Relaxed structures from a DFT study of Si on As's site at the As core of the 90° Shockley partial in GaAs (F-43m)

They can include metastable forms and reference structures, such as a clean host or a free molecule. Learned potentials proposed many of the starting structures, and made any amorphous part.

The defect in the dipole's cell (As287Ga288Si, charge -1), relaxed in r2SCAN:
576
Lattice="19.6274 -19.6999 0.0151 21.968 19.6999 -0.0305 0 0 16.0337" pbc="T T T"
As 20.43 -16.826 0.012
Ga 22.722 -15.998 0.011
As 15.68 -13.531 0.01
As 22.624 -13.54 0.008
Ga 18.001 -12.711 0.012
As 10.981 -10.251 0.021
As 17.97 -10.25 0.009
Ga 20.29 -9.434 0.007
As 20.325 -6.976 0.007
As 27.204 -6.989 -0.003
Ga 22.642 -6.152 0.002
Ga 29.508 -6.191 0.013
Ga 8.596 -6.114 0.018
Ga 15.704 -6.138 0.001
As 8.504 -3.658 0.018
As 22.765 -3.693 0
As 29.565 -3.737 0.001
Ga 3.809 -2.866 0.016
Ga 18.192 -2.868 0
As 18.535 -0.424 0
Ga 1.104 0.414 0.023
As 35.445 2.826 0.003
As 21.146 2.87 -0.006
As 14.361 3.001 -0.009
Ga 23.48 3.704 -0.011
Ga 37.752 3.709 -0.01
Ga 16.644 3.751 -0.001
As 30.602 6.105 0.028
As 16.712 6.186 0.005
As 23.586 6.16 -0.005
Ga 19.006 6.991 -0.003
Ga 25.918 6.972 -0.002
Ga 32.939 6.957 -0.003
As 12.134 9.411 -0.014
As 19.024 9.438 0.002
As 25.95 9.435 -0.003
Ga 14.43 10.207 0.027
Ga 21.321 10.264 -0.007
Ga 28.275 10.262 0.009
As 21.28 12.719 -0.009
As 28.247 12.726 -0.006
Ga 16.684 13.467 -0.009
Ga 23.583 13.543 -0.012
As 23.472 15.998 -0.02
Ga 18.844 16.797 -0.017
As 3.447 -0.415 0.08
Ga 7.909 0.398 0.059
Ga 30.593 3.616 0.069
As 14.402 12.643 0.067
Ga 31.883 -3.009 0.201
Ga 13.89 0.619 0.269
As 32.444 -0.619 0.705
Ga 11.645 0.609 1.302
As 34.728 -0.614 1.75
Ga 12.179 -6.048 1.943
As 12.242 -3.566 1.852
As 28.789 -0.474 1.931
Ga 24.328 0.422 1.926
As 10.972 2.931 1.895
Ga 8.705 7.012 1.945
As 16.983 -16.817 2.013
Ga 19.286 -15.986 2.018
As 19.171 -13.534 2.013
As 26.047 -13.506 1.989
Ga 14.47 -12.746 2.016
Ga 21.477 -12.715 2.011
As 14.466 -10.262 2.009
As 21.441 -10.26 2.008
As 28.307 -10.258 1.988
Ga 30.617 -9.505 2
Ga 9.818 -9.388 2.029
Ga 16.801 -9.433 2.015
Ga 23.743 -9.433 2.007
As 30.606 -7.079 2.004
As 16.841 -6.965 2.019
As 23.771 -6.981 2.005
As 9.83 -6.895 2.017
Ga 19.178 -6.152 2.012
Ga 26.077 -6.173 1.998
As 5.025 -3.669 2.027
As 19.306 -3.692 2.017
As 26.17 -3.717 1.994
Ga 35.105 -3.034 2.01
Ga 21.645 -2.859 2
Ga 28.477 -2.931 2.003
Ga 14.686 -2.807 1.979
As 21.971 -0.41 1.985
Ga 17.503 0.411 2.03
Ga 39.275 0.429 1.977
As 4.239 2.871 2
As 17.72 2.869 2.003
As 24.641 2.87 1.984
Ga 34.151 3.568 2.007
Ga 20.024 3.698 2.001
Ga 27.019 3.662 1.986
Ga 6.493 3.753 1.961
Ga 13.214 3.821 1.969
As 27.092 6.134 1.997
As 34.101 6.072 1.994
As 13.272 6.239 2.001
As 20.131 6.153 2.001
Ga 29.439 6.944 2.037
Ga 15.576 6.985 2.01
Ga 22.439 6.985 2
As 15.582 9.42 2.026
As 22.474 9.444 2
As 29.464 9.433 2.013
Ga 17.871 10.241 2.008
Ga 24.789 10.27 2
As 17.831 12.688 2.007
As 24.762 12.731 1.996
Ga 20.115 13.523 1.997
Ga 27.079 13.57 2.001
As 20.004 15.976 1.986
Ga 22.283 16.815 1.983
As 21.961 19.272 1.99
Ga 32.891 -6.297 2.114
Ga 7.346 -2.791 2.064
As 15.212 -0.398 2.06
Ga 4.648 0.423 2.067
As 31.707 2.766 2.128
As 32.852 -3.868 2.235
As 7.032 -0.338 2.204
Ga 31.042 0.381 2.437
As 11.756 -0.36 3.633
Ga 11.193 -2.748 3.913
As 38.078 -0.43 3.92
Ga 27.651 0.4 3.89
Ga 35.692 0.412 3.882
Ga 9.86 3.802 3.924
As 9.848 6.233 3.942
As 20.441 -16.824 4.02
Ga 22.732 -15.996 4.023
As 15.676 -13.544 4.015
As 22.62 -13.545 4.015
Ga 17.999 -12.719 4.015
Ga 24.911 -12.722 4.008
As 10.982 -10.261 4.026
As 17.972 -10.26 4.014
As 24.867 -10.276 4.008
Ga 27.163 -9.477 3.998
Ga 13.305 -9.387 4.005
Ga 20.291 -9.441 4.012
As 20.329 -6.984 4.01
As 27.16 -7.044 4.004
As 13.324 -6.897 3.983
Ga 29.47 -6.331 4.009
Ga 22.643 -6.154 4.007
Ga 15.681 -6.108 4.021
Ga 8.674 -5.999 4.027
As 29.46 -3.917 3.997
As 36.236 -3.768 4.034
As 22.763 -3.699 4.002
As 15.779 -3.642 4.03
As 8.701 -3.491 4.032
Ga 3.784 -2.878 4.021
Ga 25.08 -2.877 3.995
Ga 18.162 -2.849 4.018
As 3.445 -0.422 4.02
As 25.348 -0.423 3.969
Ga 1.128 0.42 3.999
Ga 14.055 0.397 4.047
Ga 20.873 0.42 4.021
As 28.152 2.826 4.019
As 14.287 2.87 3.957
As 21.158 2.871 4.002
As 35.415 2.857 3.996
As 7.576 2.998 3.99
Ga 16.583 3.683 4.001
Ga 23.493 3.701 3.992
Ga 37.753 3.697 3.98
As 16.683 6.138 4.012
As 23.599 6.164 3.998
Ga 32.941 6.943 4.007
Ga 12.138 7.019 4.003
Ga 18.983 6.961 4.005
Ga 25.931 6.984 3.999
As 12.13 9.445 4.009
As 19.012 9.413 4.007
As 25.972 9.456 4
Ga 14.439 10.198 4.038
Ga 21.31 10.249 4.005
Ga 28.302 10.303 4.008
As 21.272 12.705 4.001
As 28.307 12.788 3.999
Ga 16.687 13.483 4.02
Ga 23.573 13.531 3.998
As 23.456 15.985 3.989
Ga 18.85 16.818 3.984
As 18.523 -0.406 4.075
Ga 30.576 3.605 4.126
As 30.597 6.096 4.069
As 14.421 12.626 4.079
Ga 31.671 -3.043 4.242
Ga 8.072 0.608 4.29
As 31.153 -0.638 4.766
Ga 10.31 0.6 5.327
As 28.849 -0.623 5.757
As 34.776 -0.48 5.931
Ga 39.25 0.418 5.933
As 10.943 2.923 5.906
As 16.959 -16.825 6.019
Ga 19.271 -15.998 6.022
As 19.161 -13.542 6.023
As 26.046 -13.504 6.026
Ga 14.507 -12.704 6.02
Ga 21.47 -12.724 6.021
As 21.432 -10.268 6.019
As 28.31 -10.259 6.002
As 14.485 -10.234 6.006
Ga 30.611 -9.48 6.03
Ga 9.819 -9.391 6.029
Ga 16.816 -9.424 6.016
Ga 23.734 -9.444 6.011
As 30.603 -7.052 6.038
As 16.855 -6.964 6.01
As 23.757 -6.994 6.013
As 9.829 -6.899 6.029
Ga 19.189 -6.152 6.013
Ga 26.062 -6.202 6.011
Ga 12.176 -6.05 6.008
As 26.129 -3.757 6.01
As 5 -3.699 6.016
As 19.318 -3.697 6.008
As 12.229 -3.563 6.005
Ga 28.431 -3.028 5.987
Ga 21.655 -2.865 6.008
Ga 35.075 -2.944 6.02
Ga 7.307 -2.81 6.015
As 21.989 -0.418 6.015
Ga 24.31 0.435 5.996
As 4.235 2.876 6.015
As 17.698 2.865 6.011
As 24.625 2.881 6.006
Ga 13.234 3.714 5.97
Ga 20.017 3.687 6.003
Ga 26.985 3.692 6.001
Ga 34.232 3.685 6.039
Ga 6.5 3.756 6.02
As 20.126 6.146 6.008
As 13.258 6.163 5.99
As 27.081 6.157 6.011
As 34.154 6.151 6.011
Ga 8.711 7.003 5.963
Ga 15.556 6.96 6.017
Ga 22.438 6.974 6.003
Ga 29.424 6.974 6.045
As 15.575 9.401 6.039
As 22.471 9.433 6.006
As 29.458 9.452 6.02
Ga 17.869 10.221 6.012
Ga 24.786 10.255 6.004
As 17.838 12.666 6.011
As 24.752 12.715 6
Ga 20.115 13.528 6.003
Ga 27.067 13.547 5.998
As 20.005 15.986 5.993
Ga 22.287 16.825 5.993
As 21.976 19.285 5.969
Ga 32.898 -6.284 6.095
Ga 14.642 -2.779 6.057
As 6.752 -0.401 6.096
Ga 4.471 0.413 6.058
Ga 17.325 0.42 6.071
As 31.907 2.82 6.147
As 32.861 -3.851 6.179
As 14.932 -0.33 6.198
Ga 32.545 0.432 6.473
As 10.2 -0.386 7.637
Ga 10.816 -2.773 7.913
As 25.507 -0.422 7.936
Ga 27.908 0.406 7.91
Ga 35.923 0.388 7.891
Ga 9.875 3.771 7.926
As 20.431 -16.826 8.029
Ga 22.723 -15.997 8.029
As 15.679 -13.532 8.028
As 22.624 -13.54 8.025
Ga 18 -12.711 8.029
Ga 24.907 -12.679 8.018
As 17.97 -10.25 8.025
As 10.982 -10.249 8.038
As 24.88 -10.236 8.017
Ga 13.315 -9.414 8.015
Ga 20.29 -9.435 8.023
Ga 27.184 -9.436 8.006
As 20.325 -6.976 8.023
As 27.203 -6.989 8.017
As 13.356 -6.941 7.99
Ga 22.643 -6.152 8.019
Ga 29.507 -6.195 8.037
Ga 8.597 -6.114 8.034
Ga 15.705 -6.138 8.017
As 36.222 -3.793 8.009
As 8.504 -3.658 8.034
As 15.832 -3.682 8.012
As 22.765 -3.693 8.017
As 29.562 -3.741 8.032
Ga 3.81 -2.866 8.033
Ga 18.193 -2.868 8.017
Ga 25.087 -2.864 8.011
As 18.535 -0.423 8.016
As 38.223 -0.437 7.969
Ga 1.106 0.415 8.042
Ga 20.856 0.421 7.999
As 35.441 2.827 8.025
As 7.631 2.879 8
As 21.146 2.87 8.011
As 28.192 2.851 7.981
As 14.361 3.001 8.008
Ga 23.479 3.705 8.009
Ga 37.752 3.708 8.007
Ga 16.644 3.751 8.016
As 30.602 6.11 8.042
As 9.842 6.205 7.962
As 16.712 6.186 8.022
As 23.586 6.161 8.013
Ga 12.14 6.981 7.992
Ga 19.006 6.991 8.014
Ga 25.918 6.972 8.018
Ga 32.939 6.96 8.017
As 12.134 9.411 8.003
As 19.024 9.437 8.02
As 25.95 9.435 8.015
Ga 14.429 10.209 8.042
Ga 21.321 10.264 8.01
Ga 28.275 10.262 8.026
As 21.281 12.719 8.008
As 28.248 12.727 8.011
Ga 16.684 13.466 8.008
Ga 23.583 13.542 8.005
As 23.474 15.998 7.997
Ga 18.843 16.798 8
As 3.448 -0.415 8.097
Ga 7.91 0.398 8.076
Ga 30.595 3.622 8.102
As 14.4 12.646 8.087
Ga 31.873 -3.001 8.246
Ga 13.89 0.619 8.287
As 32.403 -0.605 8.761
Ga 11.646 0.61 9.32
As 34.71 -0.618 9.76
As 12.242 -3.565 9.869
Ga 24.33 0.422 9.948
As 10.972 2.931 9.912
As 16.98 -16.817 10.031
Ga 19.284 -15.987 10.034
As 19.17 -13.534 10.03
As 26.047 -13.507 10.006
Ga 14.47 -12.742 10.034
Ga 21.476 -12.716 10.027
As 14.468 -10.259 10.026
As 21.44 -10.261 10.024
As 28.306 -10.259 10.006
Ga 30.616 -9.505 10.017
Ga 9.819 -9.386 10.046
Ga 16.802 -9.432 10.032
Ga 23.742 -9.434 10.024
As 30.604 -7.081 10.025
As 16.841 -6.963 10.036
As 23.77 -6.982 10.022
As 9.83 -6.894 10.034
Ga 19.179 -6.152 10.029
Ga 26.075 -6.173 10.019
Ga 12.18 -6.047 9.96
As 5.025 -3.669 10.045
As 19.307 -3.692 10.033
As 26.169 -3.719 10.014
Ga 35.085 -3.04 10.027
Ga 21.645 -2.859 10.018
Ga 28.475 -2.927 10.04
Ga 14.686 -2.807 9.996
As 28.821 -0.479 9.96
As 21.972 -0.411 9.999
Ga 17.503 0.411 10.048
Ga 39.268 0.429 9.993
As 4.239 2.871 10.018
As 17.72 2.869 10.02
As 24.644 2.871 10.002
Ga 34.137 3.575 10.027
Ga 20.024 3.698 10.019
Ga 27.023 3.661 10.017
Ga 6.493 3.752 9.978
Ga 13.214 3.821 9.986
As 27.094 6.135 10.015
As 34.104 6.079 10.012
As 13.272 6.239 10.018
As 20.131 6.153 10.019
Ga 8.704 7.011 9.962
Ga 15.576 6.986 10.026
Ga 22.44 6.985 10.018
As 15.581 9.421 10.042
As 22.474 9.444 10.017
As 29.465 9.434 10.03
Ga 17.87 10.242 10.024
Ga 24.789 10.27 10.017
As 17.829 12.689 10.024
As 24.762 12.731 10.013
Ga 20.113 13.524 10.014
Ga 27.08 13.57 10.019
As 20.002 15.977 10.003
Ga 22.282 16.815 9.999
As 21.956 19.272 10.004
Ga 32.886 -6.287 10.132
Ga 7.346 -2.791 10.082
As 15.213 -0.398 10.077
Ga 4.649 0.423 10.084
As 31.712 2.772 10.139
Ga 29.441 6.945 10.056
As 7.033 -0.338 10.221
As 32.834 -3.866 10.275
Ga 31.074 0.384 10.589
As 11.757 -0.359 11.65
Ga 11.193 -2.748 11.93
As 38.071 -0.429 11.933
Ga 27.66 0.379 11.92
Ga 35.679 0.406 11.904
Ga 9.86 3.802 11.941
As 20.439 -16.825 12.037
Ga 22.73 -15.997 12.039
As 15.675 -13.544 12.032
As 22.618 -13.546 12.032
Ga 17.997 -12.72 12.032
Ga 24.909 -12.724 12.025
As 10.983 -10.258 12.043
As 17.971 -10.26 12.031
As 24.864 -10.279 12.025
Ga 27.159 -9.479 12.015
Ga 13.305 -9.384 12.022
Ga 20.29 -9.442 12.029
As 20.328 -6.985 12.027
As 27.156 -7.049 12.022
As 13.325 -6.895 12
Ga 29.463 -6.326 12.027
Ga 22.641 -6.154 12.024
Ga 15.682 -6.107 12.038
Ga 8.674 -5.999 12.045
As 29.476 -3.923 12.016
As 36.228 -3.765 12.05
As 22.76 -3.7 12.019
As 15.779 -3.641 12.047
As 8.701 -3.491 12.049
Ga 3.783 -2.878 12.037
Ga 25.077 -2.877 12.014
Ga 18.163 -2.848 12.034
As 3.443 -0.423 12.036
As 25.35 -0.426 11.983
Ga 1.125 0.419 12.014
Ga 20.875 0.419 12.038
As 28.165 2.815 12.037
As 14.287 2.87 11.973
As 21.159 2.871 12.019
As 35.409 2.855 12.011
As 7.575 2.998 12.007
Ga 16.583 3.684 12.018
Ga 23.494 3.699 12.01
Ga 37.744 3.695 11.996
As 16.683 6.139 12.028
As 9.848 6.233 11.959
As 23.6 6.162 12.015
Ga 32.941 6.947 12.024
Ga 12.138 7.019 12.02
Ga 18.983 6.961 12.022
Ga 25.932 6.984 12.016
As 12.129 9.445 12.026
As 19.011 9.414 12.023
As 25.973 9.456 12.017
Ga 21.309 10.25 12.021
Ga 28.303 10.302 12.026
As 21.271 12.706 12.018
As 28.308 12.787 12.016
Ga 16.682 13.487 12.036
Ga 23.572 13.531 12.014
As 23.455 15.986 12.006
Ga 18.842 16.818 11.998
As 18.525 -0.406 12.092
Ga 14.056 0.397 12.064
Ga 30.595 3.607 12.149
As 30.599 6.098 12.085
Ga 14.438 10.199 12.054
As 14.418 12.625 12.094
Ga 31.656 -2.936 12.261
Ga 8.071 0.608 12.307
Si 31.124 -0.637 12.805
Ga 10.31 0.6 13.344
As 28.883 -0.62 13.774
Ga 39.245 0.416 13.948
As 10.942 2.923 13.923
As 16.956 -16.826 14.034
Ga 19.268 -15.999 14.039
As 19.16 -13.543 14.04
As 26.045 -13.505 14.043
Ga 14.508 -12.7 14.036
Ga 21.468 -12.725 14.038
As 21.431 -10.269 14.036
As 28.309 -10.261 14.018
As 14.486 -10.231 14.023
Ga 30.61 -9.479 14.047
Ga 9.819 -9.391 14.047
Ga 16.817 -9.422 14.032
Ga 23.733 -9.445 14.027
As 16.855 -6.963 14.027
As 23.755 -6.996 14.03
As 9.829 -6.899 14.046
Ga 19.189 -6.152 14.03
Ga 26.059 -6.201 14.026
Ga 12.176 -6.05 14.025
As 26.13 -3.759 14.025
As 5 -3.699 14.033
As 19.318 -3.697 14.026
As 12.23 -3.563 14.023
Ga 28.426 -3.011 13.986
Ga 21.654 -2.865 14.025
Ga 35.063 -2.936 14.036
Ga 7.306 -2.81 14.032
As 34.776 -0.475 13.96
As 21.99 -0.418 14.032
Ga 24.313 0.431 14.01
As 4.234 2.876 14.032
As 17.698 2.865 14.028
As 24.629 2.879 14.021
Ga 13.233 3.714 13.987
Ga 20.017 3.686 14.02
Ga 26.991 3.689 14.009
Ga 6.499 3.755 14.037
As 20.125 6.146 14.025
As 13.258 6.163 14.007
As 27.083 6.155 14.027
As 34.158 6.155 14.026
Ga 8.71 7.002 13.98
Ga 15.556 6.96 14.034
Ga 22.438 6.974 14.019
As 22.47 9.433 14.022
As 29.459 9.451 14.038
Ga 17.867 10.223 14.028
Ga 24.786 10.255 14.021
As 17.836 12.668 14.027
As 24.752 12.715 14.016
Ga 20.113 13.53 14.019
Ga 27.067 13.547 14.014
As 20.002 15.987 14.007
Ga 22.284 16.825 14.008
As 21.973 19.285 13.984
As 30.604 -7.053 14.052
Ga 32.898 -6.28 14.109
Ga 14.642 -2.779 14.074
As 6.75 -0.401 14.112
Ga 4.47 0.413 14.074
Ga 17.326 0.42 14.088
Ga 34.228 3.689 14.055
Ga 29.426 6.972 14.061
As 15.574 9.401 14.055
As 32.853 -3.858 14.168
As 14.932 -0.33 14.214
As 31.919 2.817 14.168
Ga 32.498 0.389 14.423
As 10.2 -0.386 15.654
Ga 10.815 -2.773 15.93
Ga 27.907 0.393 15.87
Ga 35.933 0.389 15.903
Ga 9.874 3.771 15.943
Ga 24.907 -12.68 16.034
As 24.88 -10.236 16.033
Ga 13.314 -9.415 16.032
Ga 27.184 -9.435 16.021
As 13.355 -6.941 16.008
As 36.223 -3.793 16.02
As 15.832 -3.683 16.029
Ga 25.086 -2.862 16.021
As 25.505 -0.422 15.958
As 38.23 -0.438 15.99
Ga 20.857 0.42 16.015
As 28.191 2.842 15.992
As 7.631 2.879 16.017
As 9.842 6.204 15.979
Ga 12.14 6.981 16.009
